Relaxed structures: R3m NiS(11-20) on Fm-3m Cu(111)

3 cells of NiS(11-20) on 9 of Cu(111), with [1-10-4] along [2-31]; the film is strained by +0.7% and −3.6% in the plane and +1.5% along its normal. The learned potential PET-MAD placed the film on the substrate, for up to three pairs of terminations. DFT then relaxed up to 6 Å on each side of the interface, with the rest of the substrate held and the rest of the film rigid, and the same atoms of each slab alone.

The interface (54 Cu, 27 Ni and 27 S atoms), relaxed in r2SCAN+rVV10:
108
Lattice="-1.262 6.5574 0 -7.5718 0 0 0 0 38.4" pbc="T T F"
Cu -6.309 0.724 6.605
Cu -3.785 0.724 6.605
Cu -1.261 0.724 6.605
Cu -7.571 2.909 6.605
Cu -5.047 2.909 6.605
Cu -2.523 2.909 6.605
Cu -6.309 5.095 6.605
Cu -3.785 5.095 6.605
Cu -1.261 5.095 6.605
Cu -7.572 1.452 8.632
Cu -5.048 1.452 8.632
Cu -2.524 1.452 8.632
Cu -6.31 3.638 8.632
Cu -3.786 3.638 8.632
Cu -1.262 3.638 8.632
Cu -7.572 5.824 8.632
Cu -5.048 5.824 8.632
Cu -2.524 5.824 8.632
Cu -7.567 0.002 10.665
Cu -5.043 0.002 10.665
Cu -2.519 0.002 10.665
Cu -6.305 2.188 10.665
Cu -3.781 2.188 10.665
Cu -1.257 2.188 10.665
Cu -7.567 4.374 10.665
Cu -5.043 4.374 10.665
Cu -2.519 4.374 10.665
Cu -6.309 0.721 12.703
Cu -3.788 0.717 12.704
Cu -1.266 0.715 12.71
Cu -7.572 2.904 12.715
Cu -5.046 2.913 12.723
Cu -2.532 2.909 12.713
Cu -6.308 5.087 12.712
Cu -3.788 5.09 12.723
Cu -1.271 5.093 12.706
Cu -7.557 1.418 14.748
Cu -2.529 1.427 14.746
Cu -7.587 5.792 14.742
Cu -5.047 1.435 14.754
Cu -6.299 3.619 14.778
Cu -3.774 3.622 14.818
Cu -1.27 3.623 14.753
Cu -5.041 5.799 14.765
Cu -2.518 5.788 14.791
Cu -1.235 2.133 16.707
Cu -6.355 6.532 16.717
Cu -6.306 2.143 16.825
Cu -3.821 2.148 16.817
Cu -7.561 4.332 16.767
Cu -3.744 6.502 16.798
Cu -1.268 6.549 16.841
Cu -5.019 4.314 16.874
Cu -2.518 4.35 16.941
S -3.124 1.166 18.741
S -1.125 3.424 18.673
S -6.467 5.568 18.737
Ni -0.844 1.201 19.047
Ni -6.253 3.416 19.029
Ni -4.196 5.502 19.082
S -6.452 1.563 20.139
S -2.242 5.927 20.232
S -4.368 3.716 20.32
Ni -4.542 0.407 20.377
Ni -2.463 2.587 20.393
Ni -7.918 4.777 20.376
Ni -0.859 1.136 21.582
Ni -6.337 3.295 21.567
Ni -4.215 5.511 21.606
S -0.965 3.361 21.948
S -3.063 1.172 21.968
S -6.436 5.545 21.95
S -0.33 0.08 23.483
S -5.803 2.259 23.48
S -3.698 4.451 23.496
Ni -5.698 0.023 23.854
Ni -3.595 2.209 23.854
Ni -1.491 4.395 23.854
S -3.769 0.395 25.121
Ni -7.277 1.479 25.123
S -1.666 2.581 25.121
Ni -5.174 3.665 25.123
S -7.135 4.767 25.121
Ni -3.07 5.851 25.123
Ni -5.695 0.022 26.391
Ni -3.591 2.208 26.391
Ni -1.488 4.394 26.391
S -0.335 0.083 26.75
S -5.803 2.268 26.75
S -3.7 4.454 26.75
S -3.056 1.229 28.326
S -0.953 3.415 28.326
S -6.421 5.601 28.326
Ni -0.903 1.153 28.556
Ni -6.372 3.339 28.556
Ni -4.268 5.525 28.556
Ni -4.372 0.458 29.904
Ni -2.269 2.643 29.904
Ni -7.737 4.829 29.904
S -5.908 1.927 30.197
S -3.804 4.112 30.197
S -1.701 6.298 30.197
Ni -7.836 1.669 31.091
Ni -5.732 3.854 31.091
Ni -3.629 6.04 31.091
S -2.315 1.521 31.824
S -7.783 3.707 31.824
S -5.68 5.892 31.824

The strained slab of R3m NiS(11-20) alone (27 Ni and 27 S atoms), relaxed in r2SCAN+rVV10:
54
Lattice="-1.262 6.5574 0 -7.5718 0 0 0 0 26.88" pbc="T T F"
S -2.824 1.256 6.905
S -0.72 3.442 6.904
S -6.192 5.629 6.907
Ni -0.657 1.34 7.458
Ni -6.126 3.525 7.458
Ni -4.024 5.71 7.459
S -6.298 1.646 8.499
S -4.196 3.832 8.501
S -2.092 6.018 8.497
Ni -4.459 0.432 8.67
Ni -2.357 2.616 8.669
Ni -7.824 4.803 8.668
Ni -0.854 1.169 9.959
Ni -6.322 3.355 9.959
Ni -4.219 5.541 9.96
S -3.071 1.197 10.244
S -0.968 3.383 10.243
S -6.437 5.569 10.244
S -0.349 0.076 11.818
S -5.818 2.262 11.818
S -3.715 4.447 11.818
Ni -5.714 0.015 12.171
Ni -3.611 2.201 12.171
Ni -1.507 4.387 12.171
S -3.785 0.387 13.438
Ni -7.293 1.471 13.44
S -1.682 2.573 13.438
Ni -5.19 3.657 13.44
S -7.151 4.759 13.438
Ni -3.086 5.843 13.44
Ni -5.711 0.014 14.708
Ni -3.607 2.2 14.708
Ni -1.504 4.386 14.708
S -0.351 0.074 15.068
S -5.819 2.26 15.068
S -3.716 4.446 15.068
S -3.072 1.221 16.643
S -0.969 3.407 16.643
S -6.437 5.593 16.643
Ni -0.919 1.145 16.874
Ni -6.388 3.331 16.874
Ni -4.284 5.517 16.874
Ni -4.388 0.45 18.221
Ni -2.285 2.635 18.221
Ni -7.753 4.821 18.221
S -5.924 1.919 18.514
S -3.82 4.104 18.514
S -1.717 6.29 18.514
Ni -7.852 1.661 19.408
Ni -5.748 3.846 19.408
Ni -3.645 6.032 19.408
S -2.331 1.513 20.141
S -7.799 3.698 20.141
S -5.696 5.884 20.141

The interface (54 Cu, 27 Ni and 27 S atoms), relaxed in r2SCAN+rVV10:
108
Lattice="-1.262 6.5574 0 -7.5718 0 0 0 0 38.4" pbc="T T F"
Cu -6.309 0.724 6.554
Cu -3.785 0.724 6.554
Cu -1.261 0.724 6.554
Cu -7.571 2.909 6.554
Cu -5.047 2.909 6.554
Cu -2.523 2.909 6.554
Cu -6.309 5.095 6.554
Cu -3.785 5.095 6.554
Cu -1.261 5.095 6.554
Cu -7.572 1.452 8.581
Cu -5.048 1.452 8.581
Cu -2.524 1.452 8.581
Cu -6.31 3.638 8.581
Cu -3.786 3.638 8.581
Cu -1.262 3.638 8.581
Cu -7.572 5.824 8.581
Cu -5.048 5.824 8.581
Cu -2.524 5.824 8.581
Cu -7.567 0.002 10.614
Cu -5.043 0.002 10.614
Cu -2.519 0.002 10.614
Cu -6.305 2.188 10.614
Cu -3.781 2.188 10.614
Cu -1.257 2.188 10.614
Cu -7.567 4.374 10.614
Cu -5.043 4.374 10.614
Cu -2.519 4.374 10.614
Cu -3.796 0.71 12.643
Cu -3.786 5.104 12.649
Cu -6.319 0.709 12.655
Cu -1.255 0.721 12.658
Cu -7.566 2.902 12.69
Cu -5.059 2.914 12.654
Cu -2.527 2.905 12.651
Cu -6.315 5.079 12.677
Cu -1.263 5.083 12.668
Cu -5.067 1.438 14.66
Cu -2.525 1.413 14.656
Cu -1.269 3.604 14.726
Cu -3.795 3.655 14.673
Cu -7.577 5.783 14.723
Cu -5.045 5.784 14.716
Cu -2.521 5.805 14.724
Cu -7.556 1.409 14.75
Cu -6.298 3.601 14.792
Cu -3.783 2.198 16.573
Cu -5.002 0.004 16.66
Cu -1.282 2.076 16.726
Cu -7.576 4.267 16.792
Cu -2.544 4.366 16.751
Cu -3.8 6.542 16.765
Cu -1.28 6.493 16.805
Cu -6.343 2.132 16.866
Cu -5.079 4.376 16.913
S -3.674 3.469 18.644
S -5.495 1.102 18.768
Ni -3.366 1.309 18.762
Ni -1.581 3.218 18.796
S -1.223 5.38 18.806
Ni -6.683 5.491 18.772
S -0.714 2.042 20.359
S -6.178 4.23 20.426
S -4.049 6.451 20.365
Ni -6.048 2.03 20.763
Ni -3.945 4.235 20.769
Ni -1.822 6.401 20.76
S -6.207 0.212 22.014
Ni -2.137 1.278 22.035
S -4.09 2.403 21.994
Ni -7.626 3.455 22.026
S -1.994 4.584 21.998
Ni -5.52 5.654 22.041
Ni -6.027 2.022 23.284
Ni -3.918 4.209 23.287
Ni -1.821 6.382 23.29
S -0.665 2.065 23.644
S -6.131 4.254 23.649
S -4.035 6.447 23.638
S -5.49 0.986 25.194
S -3.387 3.172 25.194
S -1.284 5.358 25.194
Ni -3.277 0.926 25.552
Ni -1.174 3.112 25.552
Ni -6.642 5.298 25.552
Ni -6.959 0.196 26.821
S -1.349 1.298 26.818
Ni -4.856 2.382 26.821
S -6.817 3.484 26.818
Ni -2.753 4.568 26.821
S -4.714 5.67 26.818
Ni -3.26 0.939 28.07
Ni -1.157 3.125 28.07
Ni -6.625 5.311 28.07
S -5.551 0.963 28.429
S -3.448 3.149 28.429
S -1.345 5.334 28.429
S -2.606 0.251 30.092
S -0.503 2.437 30.092
S -5.972 4.623 30.092
Ni -6.24 1.421 30.462
Ni -4.137 3.607 30.462
Ni -2.034 5.793 30.462
Ni -2.372 2.095 31.106
Ni -7.841 4.281 31.106
Ni -5.737 6.467 31.106
S -4.506 1.983 31.886
S -2.402 4.169 31.886
S -7.871 6.355 31.886

The strained slab of R3m NiS(11-20) alone (27 Ni and 27 S atoms), relaxed in r2SCAN+rVV10:
54
Lattice="-1.262 6.5574 0 -7.5718 0 0 0 0 26.88" pbc="T T F"
S -5.073 1.575 6.851
S -2.97 3.761 6.851
S -8.438 5.947 6.851
Ni -3.105 1.842 7.719
Ni -1.002 4.028 7.72
Ni -6.471 6.214 7.719
S -0.906 1.957 8.501
S -6.374 4.143 8.501
S -4.271 6.328 8.501
Ni -5.843 2.04 8.915
Ni -3.74 4.225 8.915
Ni -1.636 6.411 8.915
S -6.092 0.244 10.131
S -3.989 2.429 10.131
S -1.886 4.615 10.131
Ni -2.163 1.194 10.209
Ni -7.631 3.38 10.209
Ni -5.528 5.565 10.209
Ni -5.994 1.987 11.425
Ni -3.891 4.173 11.425
Ni -1.788 6.359 11.425
S -0.67 2.026 11.784
S -6.139 4.212 11.784
S -4.035 6.398 11.784
S -5.494 0.957 13.329
S -3.391 3.143 13.329
S -1.288 5.329 13.329
Ni -3.281 0.896 13.687
Ni -1.178 3.082 13.687
Ni -6.646 5.268 13.687
Ni -6.963 0.167 14.956
S -1.353 1.269 14.954
Ni -4.86 2.353 14.956
S -6.821 3.454 14.954
Ni -2.757 4.538 14.956
S -4.718 5.64 14.954
Ni -3.264 0.91 16.206
Ni -1.161 3.096 16.206
Ni -6.63 5.281 16.206
S -5.555 0.933 16.564
S -3.452 3.119 16.564
S -1.349 5.305 16.564
S -2.61 0.222 18.227
S -0.507 2.407 18.227
S -5.976 4.593 18.227
Ni -6.244 1.392 18.598
Ni -4.141 3.578 18.598
Ni -2.038 5.764 18.598
Ni -2.376 2.066 19.242
Ni -7.845 4.251 19.242
Ni -5.741 6.437 19.242
S -4.51 1.954 20.021
S -2.406 4.139 20.021
S -7.875 6.325 20.021

The interface (54 Cu, 27 Ni and 27 S atoms), relaxed in r2SCAN+rVV10:
108
Lattice="-1.262 6.5574 0 -7.5718 0 0 0 0 38.4" pbc="T T F"
Cu -6.309 0.724 6.692
Cu -3.785 0.724 6.692
Cu -1.261 0.724 6.692
Cu -7.571 2.909 6.692
Cu -5.047 2.909 6.692
Cu -2.523 2.909 6.692
Cu -6.309 5.095 6.692
Cu -3.785 5.095 6.692
Cu -1.261 5.095 6.692
Cu -7.572 1.452 8.72
Cu -5.048 1.452 8.72
Cu -2.524 1.452 8.72
Cu -6.31 3.638 8.72
Cu -3.786 3.638 8.72
Cu -1.262 3.638 8.72
Cu -7.572 5.824 8.72
Cu -5.048 5.824 8.72
Cu -2.524 5.824 8.72
Cu -7.567 0.002 10.752
Cu -5.043 0.002 10.752
Cu -2.519 0.002 10.752
Cu -6.305 2.188 10.752
Cu -3.781 2.188 10.752
Cu -1.257 2.188 10.752
Cu -7.567 4.374 10.752
Cu -5.043 4.374 10.752
Cu -2.519 4.374 10.752
Cu -6.317 0.728 12.797
Cu -3.793 0.715 12.786
Cu -1.269 0.712 12.804
Cu -7.585 2.902 12.805
Cu -5.05 2.913 12.803
Cu -2.535 2.906 12.789
Cu -6.314 5.091 12.802
Cu -3.785 5.093 12.81
Cu -1.27 5.098 12.802
Cu -5.044 1.43 14.837
Cu -2.533 1.429 14.823
Cu -6.313 3.6 14.842
Cu -1.298 3.623 14.844
Cu -7.576 1.405 14.859
Cu -3.779 3.642 14.87
Cu -7.577 5.808 14.85
Cu -5.037 5.801 14.854
Cu -2.511 5.795 14.904
Cu -1.236 2.147 16.833
Cu -3.808 2.188 16.826
Cu -7.567 4.3 16.809
Cu -6.282 6.51 16.845
Cu -6.324 2.1 16.901
Cu -5.098 4.308 16.921
Cu -3.759 6.547 16.907
Cu -8.823 6.509 17.022
Cu -2.598 4.376 17.088
S -0.968 4.453 18.827
S -3.026 2.185 18.888
S -5.158 0.038 19.029
Ni -1.201 1.031 18.986
Ni -6.581 3.403 18.976
Ni -4.513 5.509 19.013
Ni -4.982 1.887 20.083
Ni -2.878 4.021 20.071
Ni -8.364 6.217 20.081
S -7.212 1.889 20.378
S -5.069 4.048 20.466
S -2.97 6.193 20.501
S -4.479 0.78 22.026
S -2.358 2.942 22.007
S -7.834 5.131 22.011
Ni -2.257 0.704 22.389
Ni -7.721 2.892 22.366
Ni -5.618 5.088 22.388
S -0.331 1.082 23.623
Ni -3.836 2.164 23.65
S -5.804 3.264 23.628
Ni -1.735 4.342 23.642
S -3.702 5.446 23.642
Ni -7.21 6.531 23.644
Ni -2.266 0.705 24.903
Ni -7.734 2.891 24.903
Ni -5.631 5.076 24.903
S -4.478 0.765 25.262
S -2.375 2.951 25.262
S -7.843 5.137 25.262
S -7.216 1.859 26.815
S -5.113 4.045 26.815
S -3.01 6.231 26.815
Ni -4.985 1.831 27.172
Ni -2.882 4.017 27.172
Ni -8.351 6.203 27.172
S -5.104 0.049 28.414
Ni -1.155 1.001 28.446
S -3.001 2.234 28.414
Ni -6.624 3.186 28.446
S -0.898 4.42 28.414
Ni -4.52 5.372 28.446
Ni -4.803 1.825 29.709
Ni -2.7 4.01 29.709
Ni -8.168 6.196 29.709
S -7.427 1.74 30.134
S -5.324 3.925 30.134
S -3.221 6.111 30.134
Ni -1.914 1.536 31.075
Ni -7.383 3.722 31.075
Ni -5.279 5.908 31.075
S -3.955 1.353 31.725
S -1.852 3.538 31.725
S -7.32 5.724 31.725

The strained slab of R3m NiS(11-20) alone (27 Ni and 27 S atoms), relaxed in r2SCAN+rVV10:
54
Lattice="-1.262 6.5574 0 -7.5718 0 0 0 0 26.88" pbc="T T F"
S -6.696 5.998 6.788
S -1.279 3.808 6.918
S -3.679 1.963 7.194
Ni -6.758 3.971 7.633
Ni -4.614 6.338 7.713
Ni -1.515 1.748 7.801
Ni -2.984 3.728 8.343
Ni -8.393 5.577 8.271
Ni -5.342 0.963 8.355
S -7.095 2.149 8.697
S -4.963 4.471 8.733
S -2.751 6.415 8.783
S -4.562 0.724 10.39
S -2.418 2.927 10.368
S -7.859 5.061 10.372
Ni -2.228 0.715 10.727
Ni -7.708 2.886 10.738
Ni -5.595 5.106 10.766
S -0.311 1.076 11.982
Ni -3.847 2.138 11.974
S -5.773 3.264 11.968
Ni -1.744 4.324 11.983
S -3.682 5.456 11.986
Ni -7.224 6.504 11.997
Ni -2.253 0.691 13.255
Ni -7.722 2.877 13.255
Ni -5.619 5.062 13.255
S -4.465 0.751 13.614
S -2.362 2.937 13.614
S -7.831 5.123 13.614
S -7.204 1.845 15.167
S -5.101 4.031 15.167
S -2.997 6.217 15.167
Ni -4.973 1.817 15.524
Ni -2.87 4.003 15.524
Ni -8.338 6.189 15.524
S -5.092 0.035 16.766
Ni -1.143 0.987 16.798
S -2.989 2.22 16.766
Ni -6.611 3.172 16.798
S -0.886 4.406 16.766
Ni -4.508 5.358 16.798
Ni -4.79 1.811 18.061
Ni -2.687 3.997 18.061
Ni -8.156 6.182 18.061
S -7.415 1.726 18.486
S -5.312 3.911 18.486
S -3.208 6.097 18.486
Ni -1.902 1.522 19.427
Ni -7.37 3.708 19.427
Ni -5.267 5.894 19.427
S -3.943 1.339 20.077
S -1.839 3.524 20.077
S -7.308 5.71 20.077
